Relaxed surfaces of Ni2V2O7 (P21/c)

Miller indices refer to the conventional cell with roughly a = 6.5 Å, b = 8.3 Å, c = 9.3 Å, beta = 99.9°. A slab's termination, or an adsorbate's site, needn't be the most stable one. Unless it was free, the lattice is the bulk crystal's, which may come from another functional.

A (010) slab with H added as an adsorbate (1 H, 8 Ni, 28 O and 8 V atoms, net moment 1 μB), relaxed in r2SCAN+U with the first 11 atoms held:
45
Lattice="6.5332 0 0 1.6206 9.2193 0 0 0 24.9184" pbc="T T F"
O 2.624 3.493 5.688
V 2.917 3.481 7.241
O 4.601 3.631 7.633
O 2.759 1.722 7.943
O 5.973 6.318 7.947
O 6.82 8.932 8.008
Ni 6.327 4.359 8.148
O 1.788 4.496 8.096
Ni 4.837 1.634 8.246
O 6.676 2.293 8.455
V 6.608 7.532 8.88
V 1.542 1.767 9.259
O 1.53 6.958 9.641
O 1.311 0.306 10.084
Ni 1.823 4.958 10.083
O 3.758 5.529 10.139
Ni 3.364 7.521 10.13
O 4.606 1.435 10.174
O 6.37 4.592 10.156
O 5.38 8.052 10.211
O 2.092 2.957 10.359
V 4.997 4.883 11.143
V 4.211 0.271 11.262
O 2.884 7.565 12.044
O 4.557 3.458 12.183
O 5.386 6.052 12.238
O 5.57 0.015 12.28
Ni 1.026 0.35 12.311
O 2.974 0.896 12.262
Ni 2.596 2.907 12.267
O 2.098 4.918 12.336
O 0.779 2.316 12.763
V 2.326 6.379 13.143
V 5.895 3.013 13.511
O 7.45 6.908 13.934
Ni 5.597 6.279 14.159
Ni 7.112 8.92 14.254
O 2.581 9.105 14.325
O 5.965 4.392 14.446
O 3.524 6.338 14.483
O 5.045 1.64 14.576
O 5.381 8.234 14.837
V 3.687 8.084 15.193
H 5.059 1.866 15.514
O 3.367 8.107 16.745

A (010) slab with H added as an adsorbate (1 H, 8 Ni, 28 O and 8 V atoms, net moment 1 μB), relaxed in r2SCAN+U with the first 11 atoms held:
45
Lattice="6.5332 0 0 1.6206 9.2193 0 0 0 24.9184" pbc="T T F"
O 2.624 3.493 5.688
V 2.917 3.481 7.241
O 4.601 3.631 7.633
O 2.759 1.722 7.943
O 5.973 6.318 7.947
O 6.82 8.932 8.008
Ni 6.327 4.359 8.148
O 1.788 4.496 8.096
Ni 4.837 1.634 8.246
O 6.676 2.293 8.455
V 6.608 7.532 8.88
V 1.543 1.768 9.258
O 1.53 6.953 9.641
O 1.308 0.31 10.081
Ni 1.832 4.96 10.09
O 3.774 5.525 10.136
Ni 3.361 7.52 10.129
O 4.589 1.432 10.172
O 6.376 4.586 10.156
O 5.37 8.049 10.203
O 2.087 2.958 10.364
V 5.006 4.873 11.14
V 4.187 0.269 11.259
O 2.904 7.583 12.039
O 4.568 3.427 12.197
O 5.408 6.027 12.234
O 7.177 9.195 12.241
Ni 1.008 0.355 12.306
O 2.955 0.911 12.271
Ni 2.555 2.912 12.276
O 2.159 4.911 12.337
O 0.719 2.348 12.77
V 2.38 6.383 13.15
V 5.79 2.912 13.525
O 7.501 6.886 13.941
Ni 5.649 6.24 14.163
Ni 7.126 8.943 14.241
O 2.586 9.114 14.306
O 5.992 4.307 14.41
O 5.154 1.689 14.453
O 3.579 6.392 14.467
O 5.458 8.157 14.842
V 3.74 8.178 15.19
O 3.423 8.197 16.954
H 3.39 7.406 17.502

A (010) slab with H added as an adsorbate (1 H, 8 Ni, 28 O and 8 V atoms, net moment 1 μB), relaxed in r2SCAN+U with the first 11 atoms held:
45
Lattice="6.5332 0 0 1.6206 9.2193 0 0 0 24.9184" pbc="T T F"
O 2.624 3.493 5.688
V 2.917 3.481 7.241
O 4.601 3.631 7.633
O 2.759 1.722 7.943
O 5.973 6.318 7.947
O 6.82 8.932 8.008
Ni 6.327 4.359 8.148
O 1.788 4.496 8.096
Ni 4.837 1.634 8.246
O 6.676 2.293 8.455
V 6.608 7.532 8.88
V 1.541 1.764 9.255
O 1.525 6.961 9.657
O 1.302 0.311 10.097
O 6.378 4.579 10.144
Ni 1.834 4.964 10.095
O 3.781 5.544 10.138
O 4.593 1.434 10.172
Ni 3.357 7.526 10.157
O 5.368 8.056 10.2
O 2.088 2.954 10.352
V 5.018 4.889 11.132
V 4.191 0.271 11.259
O 2.951 7.596 12.093
O 4.564 3.446 12.19
O 5.452 6.035 12.22
O 7.19 9.19 12.23
Ni 1.016 0.358 12.277
O 2.963 0.925 12.271
Ni 2.557 2.928 12.26
O 2.124 4.914 12.278
O 0.731 2.345 12.779
V 2.399 6.353 13.155
V 5.787 2.93 13.507
O 7.543 6.901 13.962
Ni 5.677 6.244 14.156
Ni 7.089 8.921 14.221
O 0.945 0.034 14.371
O 5.17 1.701 14.442
O 6.029 4.308 14.395
O 3.591 6.226 14.436
H 1.041 0.92 14.746
O 5.452 8.148 14.818
V 3.762 7.977 15.352
O 3.32 8.033 16.875

A (010) slab with H added as an adsorbate (1 H, 8 Ni, 28 O and 8 V atoms, net moment 1 μB), relaxed in r2SCAN+U with the first 11 atoms held:
45
Lattice="6.5332 0 0 1.6206 9.2193 0 0 0 24.9184" pbc="T T F"
O 2.624 3.493 5.688
V 2.917 3.481 7.241
O 4.601 3.631 7.633
O 2.759 1.722 7.943
O 5.973 6.318 7.947
O 6.82 8.932 8.008
Ni 6.327 4.359 8.148
O 1.788 4.496 8.096
Ni 4.837 1.634 8.246
O 6.676 2.293 8.455
V 6.608 7.532 8.88
V 1.544 1.757 9.248
O 1.524 6.937 9.656
O 1.352 0.258 9.956
Ni 1.819 4.937 10.082
Ni 3.356 7.517 10.144
O 4.582 1.432 10.181
O 6.357 4.573 10.169
O 3.759 5.508 10.191
O 5.373 8.029 10.213
O 2.077 2.947 10.392
V 5.005 4.86 11.169
V 4.173 0.266 11.268
O 2.885 7.564 12.087
Ni 0.972 0.361 12.337
O 2.927 0.893 12.272
Ni 2.536 2.878 12.284
O 4.562 3.43 12.252
O 5.417 6.025 12.263
O 7.157 9.196 12.279
O 2.105 4.916 12.379
O 0.707 2.362 12.846
V 2.35 6.378 13.165
V 5.787 2.911 13.579
O 7.502 6.934 14.014
Ni 5.694 6.202 14.165
Ni 7.151 8.976 14.239
O 5.178 1.675 14.524
O 5.999 4.307 14.481
O 3.603 6.346 14.509
O 2.694 9.075 14.567
O 5.41 8.24 14.862
V 3.766 8.009 15.262
O 3.467 7.938 17.014
H 4.158 7.582 17.586

A (010) slab with H added as an adsorbate (1 H, 8 Ni, 28 O and 8 V atoms, net moment 1 μB), relaxed in r2SCAN+U with the first 11 atoms held:
45
Lattice="6.5332 0 0 1.6206 9.2193 0 0 0 24.9184" pbc="T T F"
O 2.624 3.493 5.688
V 2.917 3.481 7.241
O 4.601 3.631 7.633
O 2.759 1.722 7.943
O 5.973 6.318 7.947
O 6.82 8.932 8.008
Ni 6.327 4.359 8.148
O 1.788 4.496 8.096
Ni 4.837 1.634 8.246
O 6.676 2.293 8.455
V 6.608 7.532 8.88
V 1.541 1.765 9.253
O 1.521 6.954 9.656
O 1.301 0.305 10.08
Ni 1.811 4.957 10.128
Ni 3.362 7.515 10.124
O 4.607 1.432 10.18
O 6.35 4.556 10.152
O 3.773 5.518 10.155
O 5.366 8.057 10.196
O 2.086 2.947 10.356
V 5.001 4.86 11.149
V 4.184 0.267 11.256
O 2.976 7.609 12.034
O 4.548 3.433 12.234
O 5.443 6.021 12.234
O 7.177 9.163 12.244
Ni 1.019 0.347 12.255
O 2.961 0.926 12.263
Ni 2.519 2.952 12.274
O 2.025 4.909 12.263
O 0.696 2.319 12.752
V 2.308 6.41 13.103
V 5.783 2.872 13.53
Ni 5.705 6.121 14.14
O 7.448 6.913 14.149
Ni 7.13 8.899 14.222
O 2.638 9.079 14.333
O 5.196 1.635 14.467
O 6.011 4.236 14.466
O 3.649 6.439 14.493
O 5.316 8.449 14.895
V 3.725 8.083 15.166
O 3.341 8.08 16.896
H 4.048 8.072 17.55

A (010) slab with H added as an adsorbate (1 H, 8 Ni, 28 O and 8 V atoms, net moment 1 μB), relaxed in r2SCAN+U with the first 11 atoms held:
45
Lattice="6.5332 0 0 1.6206 9.2193 0 0 0 24.9184" pbc="T T F"
O 2.624 3.493 5.688
V 2.917 3.481 7.241
O 4.601 3.631 7.633
O 2.759 1.722 7.943
O 5.973 6.318 7.947
O 6.82 8.932 8.008
Ni 6.327 4.359 8.148
O 1.788 4.496 8.096
Ni 4.837 1.634 8.246
O 6.676 2.293 8.455
V 6.608 7.532 8.88
V 1.542 1.767 9.258
O 1.53 6.957 9.641
O 1.312 0.31 10.088
Ni 1.821 4.961 10.082
Ni 3.361 7.523 10.135
O 4.612 1.439 10.178
O 6.37 4.579 10.154
O 3.758 5.535 10.163
O 5.379 8.055 10.209
O 2.094 2.962 10.353
V 5.009 4.891 11.156
V 4.211 0.273 11.261
O 2.883 7.57 12.049
O 4.543 3.498 12.203
O 5.438 6.061 12.235
O 5.569 0.013 12.281
Ni 1.034 0.348 12.326
O 2.978 0.91 12.262
Ni 2.577 2.921 12.256
O 2.082 4.927 12.351
O 0.772 2.324 12.758
V 2.32 6.389 13.151
V 5.794 2.77 13.511
O 7.463 6.917 13.984
Ni 5.592 6.313 14.141
Ni 7.113 8.955 14.286
O 2.585 9.115 14.335
O 5.077 1.661 14.523
O 5.985 4.393 14.509
O 3.538 6.343 14.472
O 5.38 8.251 14.842
V 3.687 8.089 15.199
H 6.511 4.28 15.308
O 3.359 8.076 16.748

A (010) slab with H added as an adsorbate (1 H, 8 Ni, 28 O and 8 V atoms, net moment 1 μB), relaxed in r2SCAN+U with the first 11 atoms held:
45
Lattice="6.5332 0 0 1.6206 9.2193 0 0 0 24.9184" pbc="T T F"
O 2.624 3.493 5.688
V 2.917 3.481 7.241
O 4.601 3.631 7.633
O 2.759 1.722 7.943
O 5.973 6.318 7.947
O 6.82 8.932 8.008
Ni 6.327 4.359 8.148
O 1.788 4.496 8.096
Ni 4.837 1.634 8.246
O 6.676 2.293 8.455
V 6.608 7.532 8.88
V 1.543 1.768 9.258
O 1.528 6.954 9.645
O 1.309 0.31 10.082
Ni 1.83 4.96 10.089
O 3.771 5.529 10.142
Ni 3.359 7.522 10.136
O 4.59 1.433 10.172
O 6.375 4.583 10.151
O 5.369 8.052 10.202
O 2.087 2.959 10.363
V 5.009 4.875 11.138
V 4.189 0.27 11.258
O 2.908 7.582 12.052
O 4.565 3.435 12.198
O 5.425 6.029 12.225
O 7.183 9.195 12.237
Ni 1.015 0.355 12.315
O 2.957 0.918 12.266
Ni 2.552 2.915 12.276
O 2.146 4.913 12.339
O 0.718 2.346 12.771
V 2.38 6.378 13.158
V 5.789 2.915 13.525
O 7.511 6.9 13.962
Ni 5.652 6.251 14.152
Ni 7.1 8.95 14.225
O 2.589 9.133 14.335
O 5.999 4.307 14.409
O 5.146 1.693 14.453
O 3.58 6.371 14.469
O 5.401 8.156 14.721
V 3.692 8.155 15.218
O 3.535 8.166 16.992
H 4.042 7.614 17.594

A (010) slab (8 Ni, 28 O and 8 V atoms), relaxed in r2SCAN+U with the first 11 atoms held:
44
Lattice="6.5332 0 0 1.6206 9.2193 0 0 0 24.9184" pbc="T T F"
O 2.624 3.493 5.688
V 2.917 3.481 7.241
O 4.601 3.631 7.633
O 2.759 1.722 7.943
O 5.973 6.318 7.947
O 6.82 8.932 8.008
Ni 6.327 4.359 8.148
O 1.788 4.496 8.096
Ni 4.837 1.634 8.246
O 6.676 2.293 8.455
V 6.608 7.532 8.88
V 1.542 1.766 9.258
O 1.53 6.953 9.64
O 1.31 0.307 10.078
Ni 1.828 4.959 10.086
O 3.77 5.525 10.14
Ni 3.362 7.521 10.129
O 4.599 1.431 10.173
O 6.373 4.588 10.155
O 5.372 8.051 10.204
O 2.088 2.957 10.362
V 5.006 4.88 11.141
V 4.196 0.269 11.262
O 2.9 7.566 12.043
O 4.563 3.441 12.198
O 5.407 6.042 12.23
O 7.184 9.196 12.248
Ni 1.019 0.348 12.319
O 2.961 0.915 12.263
Ni 2.553 2.911 12.275
O 2.123 4.915 12.327
O 0.721 2.344 12.764
V 2.355 6.375 13.148
V 5.799 2.923 13.522
O 7.488 6.901 13.947
Ni 5.648 6.245 14.156
Ni 7.14 8.971 14.255
O 2.598 9.106 14.309
O 6.01 4.324 14.394
O 5.163 1.71 14.455
O 3.569 6.332 14.464
O 5.413 8.241 14.757
V 3.731 8.093 15.163
O 3.451 8.111 16.718
